Relaxed structures: KSn2AsBr2

Shear strain was applied to KSn2AsBr2 between [0001] and [11-20]. The strain is the decrease of the right angle between them, in hundredths of a radian. Indices refer to the conventional cell of the ordered crystal (P-6m2). Only the atoms relaxed in the strained cells.

KSn2AsBr2 (P-6m2), +1.2% shear strain between [0001] and [11-20], relaxed in PBEsol (GPAW):
{"group": "C2", "cell": {"a": 4.167, "b": 7.217, "c": 11.956, "beta": 90.69}, "sites": [["As", "2a", 0, 0.3334, 0], ["Br", "4c", 0.0014, 0.9999, 0.324], ["K", "2b", 0, 0.6667, 0.5], ["Sn", "4c", 0.0039, 0.6667, 0.1403]]}

KSn2AsBr2 (P-6m2), +2.4% shear strain between [0001] and [11-20], relaxed in PBEsol (GPAW):
{"group": "C2", "cell": {"a": 4.167, "b": 7.217, "c": 11.957, "beta": 91.38}, "sites": [["As", "2a", 0, 0.3335, 0], ["Br", "4c", 0.0027, 0.9996, 0.324], ["K", "2b", 0, 0.6669, 0.5], ["Sn", "4c", 0.0079, 0.6668, 0.1403]]}

KSn2AsBr2 (P-6m2), +3.6% shear strain between [0001] and [11-20], relaxed in PBEsol (GPAW):
{"group": "C2", "cell": {"a": 4.168, "b": 7.217, "c": 11.958, "beta": 92.06}, "sites": [["As", "2a", 0, 0.3338, 0], ["Br", "4c", 0.0041, 0.9991, 0.3241], ["K", "2b", 0, 0.6671, 0.5], ["Sn", "4c", 0.0118, 0.6671, 0.1402]]}
